Relaxed point defects in Ga2AlSe3 (P-3c1)

Each is one defect in a periodic cell, named by the atoms that it adds and removes. Nearby atoms may have rearranged, and its site needn't be the most stable one. Unless it was free, the lattice is the bulk crystal's, which may come from another functional.

One interstitial H atom (Al12Ga24HSe36, charge +1), loosely relaxed in r2SCAN+rVV10:
73
Lattice="9.7584 5.634 0 0 11.2681 0 0 0 16.16" pbc="T T T"
Se 2.256 3.708 1.627
Se 8.635 7.409 1.598
Se 2.157 7.465 1.642
Se 5.453 9.348 1.641
Se 2.192 11.253 1.648
Se 8.668 11.295 1.633
Se 5.442 5.639 1.674
Se 5.415 13.092 1.661
Se 8.723 14.986 1.667
Al 0.01 3.703 2.35
Al 3.267 9.348 2.68
Al 6.524 14.989 2.68
Ga 3.269 5.625 2.818
Ga 0.037 11.238 2.817
Ga 6.502 11.223 2.818
Ga 0.034 7.492 2.916
Ga 6.513 7.505 2.915
Ga 3.272 13.092 2.916
H 0.029 3.687 4.054
Ga 3.265 9.356 5.18
Ga 6.531 14.991 5.164
Ga 3.282 5.631 5.26
Ga 0.049 11.222 5.26
Ga 6.475 11.224 5.257
Al 0.042 7.505 5.404
Al 6.503 7.491 5.405
Al 3.282 13.072 5.404
Ga 0.013 3.709 5.7
Se 5.444 5.577 6.424
Se 5.462 13.128 6.437
Se 8.678 15.014 6.429
Se 2.251 3.725 6.498
Se 8.67 7.405 6.526
Se 2.212 7.487 6.454
Se 5.41 9.367 6.453
Se 2.186 11.203 6.458
Se 8.637 11.281 6.482
Se 1.104 1.862 9.743
Se 4.313 3.739 9.746
Se 1.078 5.649 9.742
Se 7.585 5.654 9.744
Se 4.358 7.495 9.743
Se 1.057 9.375 9.739
Se 7.565 9.377 9.741
Se 4.333 11.289 9.74
Se 7.61 13.133 9.744
Al 6.501 3.753 10.769
Al 3.247 9.386 10.766
Al 9.752 9.383 10.772
Ga 3.247 5.63 10.903
Ga 6.5 11.268 10.905
Ga 9.753 16.896 10.905
Ga 6.506 7.509 11.002
Ga 3.252 13.138 11.004
Ga 9.757 13.141 11.001
Ga 3.25 5.627 13.344
Ga 3.249 9.388 13.257
Ga 9.754 9.388 13.26
Ga 6.503 11.267 13.347
Ga 6.502 15.019 13.257
Ga 9.754 16.895 13.347
Al 6.499 7.506 13.492
Al 3.251 13.142 13.493
Al 9.753 13.143 13.492
Se 1.057 1.885 14.513
Se 4.356 3.767 14.511
Se 1.084 5.608 14.515
Se 7.588 5.605 14.513
Se 4.307 7.517 14.513
Se 1.101 9.4 14.512
Se 7.606 9.4 14.512
Se 4.337 11.24 14.516
Se 7.562 13.156 14.516

One interstitial H atom (Al12Ga24HSe36, charge -1), loosely relaxed in r2SCAN+rVV10:
73
Lattice="9.7584 5.634 0 0 11.2681 0 0 0 16.16" pbc="T T T"
Se 2.208 3.693 1.647
Se 5.424 5.65 1.594
Se 2.081 7.46 1.561
Se 8.706 7.467 1.619
Se 5.485 9.397 1.605
Se 8.672 11.288 1.646
Se 2.27 11.138 1.705
Se 5.4 13.14 1.661
Se 8.696 15.026 1.662
Al 0.019 3.729 2.629
Al 6.497 3.775 2.657
Ga 3.271 5.707 2.788
Al 3.411 9.058 2.829
Ga 0.093 11.265 2.793
Ga 6.506 11.267 2.803
Ga 0.006 7.509 2.889
Ga 6.478 7.513 2.865
Ga 3.227 13.066 2.899
H 4.215 7.73 3.643
Ga 6.479 3.787 5.14
Ga 9.739 9.398 5.128
Ga 3.219 5.691 5.203
Ga 9.748 5.691 5.245
Ga 3.168 9.495 5.226
Ga 6.48 11.29 5.243
Al 6.438 7.553 5.321
Al 3.212 1.906 5.396
Al 9.75 13.167 5.38
Se 2.111 3.798 6.411
Se 5.385 5.643 6.37
Se 2.155 7.537 6.439
Se 8.633 7.565 6.395
Se 5.389 9.436 6.419
Se 8.656 11.263 6.39
Se 5.42 13.186 6.403
Se 8.635 15.065 6.389
Se 2.106 11.339 6.518
Se 1.099 1.875 9.734
Se 4.31 3.755 9.728
Se 1.083 5.665 9.732
Se 7.587 5.666 9.726
Se 4.356 7.507 9.729
Se 1.059 9.387 9.733
Se 7.565 9.387 9.73
Se 4.335 11.301 9.733
Se 7.612 13.143 9.73
Al 6.501 3.765 10.751
Al 3.25 9.397 10.756
Al 9.755 9.398 10.756
Ga 3.249 5.644 10.897
Ga 9.753 5.643 10.898
Ga 6.504 11.276 10.896
Ga 3.248 1.885 10.991
Ga 0 7.516 10.992
Ga 6.505 7.519 10.988
Ga 0 3.753 13.243
Ga 6.505 3.759 13.241
Ga 3.249 9.401 13.247
Ga 0.003 0.007 13.34
Ga 3.25 5.64 13.339
Ga 6.506 11.272 13.339
Al 3.248 1.882 13.481
Al 6.506 7.521 13.48
Al 9.756 13.149 13.483
Se 1.061 1.894 14.51
Se 4.357 3.775 14.496
Se 1.082 5.61 14.501
Se 7.589 5.616 14.498
Se 4.313 7.533 14.5
Se 1.102 9.408 14.503
Se 7.615 9.41 14.503
Se 4.34 11.252 14.505
Se 7.565 13.164 14.507

One interstitial H atom (Al12Ga24HSe36, atomic moments summing to 0.5 μB), loosely relaxed in r2SCAN+rVV10:
73
Lattice="9.7584 5.634 0 0 11.2681 0 0 0 16.16" pbc="T T T"
Se 2.2 3.682 1.63
Se 5.417 5.651 1.622
Se 2.105 7.45 1.576
Se 8.699 7.465 1.624
Se 5.5 9.387 1.602
Se 8.68 11.28 1.639
Se 5.392 13.135 1.638
Se 8.701 15.019 1.634
Se 2.25 11.154 1.801
Al 0.013 3.733 2.648
Al 3.384 9.138 2.72
Al 6.507 15.024 2.653
Ga 3.239 5.632 2.767
Ga 0.02 11.249 2.826
Ga 6.513 11.283 2.796
Ga 6.509 7.508 2.861
Ga 3.267 13.119 2.932
Ga 9.754 13.146 2.884
H 4.066 8.038 3.874
Ga 6.489 3.77 5.144
Ga 9.747 9.397 5.138
Ga 3.235 5.666 5.207
Ga 6.494 11.303 5.235
Ga 9.713 5.656 5.26
Al 6.469 7.528 5.346
Ga 3.246 9.372 5.3
Al 3.249 1.916 5.412
Al 9.735 13.173 5.375
Se 2.123 3.795 6.415
Se 5.393 5.63 6.382
Se 2.151 7.505 6.443
Se 8.66 7.551 6.41
Se 5.419 9.425 6.426
Se 2.129 11.292 6.427
Se 8.663 11.263 6.39
Se 5.442 13.177 6.429
Se 8.626 15.048 6.424
Se 1.1 1.872 9.712
Se 4.307 3.759 9.718
Se 1.082 5.664 9.723
Se 7.588 5.665 9.718
Se 4.353 7.509 9.719
Se 1.055 9.39 9.721
Se 7.562 9.39 9.721
Se 4.336 11.302 9.721
Se 7.61 13.142 9.721
Al 6.498 3.765 10.741
Al 3.246 9.4 10.744
Al 9.754 9.394 10.742
Ga 3.247 5.646 10.891
Ga 9.753 5.646 10.888
Ga 6.503 11.279 10.892
Ga 3.247 1.886 10.974
Ga 6.504 7.519 10.975
Ga 9.757 13.151 10.981
Ga 0 3.754 13.232
Ga 6.505 3.761 13.231
Ga 3.247 9.4 13.234
Ga -0.001 0.005 13.33
Ga 3.249 5.642 13.332
Ga 6.503 11.271 13.333
Al 3.248 1.884 13.466
Al 6.502 7.522 13.467
Al 9.756 13.154 13.472
Se 1.062 1.891 14.5
Se 4.356 3.776 14.486
Se 1.08 5.613 14.491
Se 7.587 5.62 14.489
Se 4.312 7.534 14.493
Se 1.104 9.411 14.497
Se 7.615 9.408 14.492
Se 4.332 11.252 14.495
Se 7.564 13.164 14.495
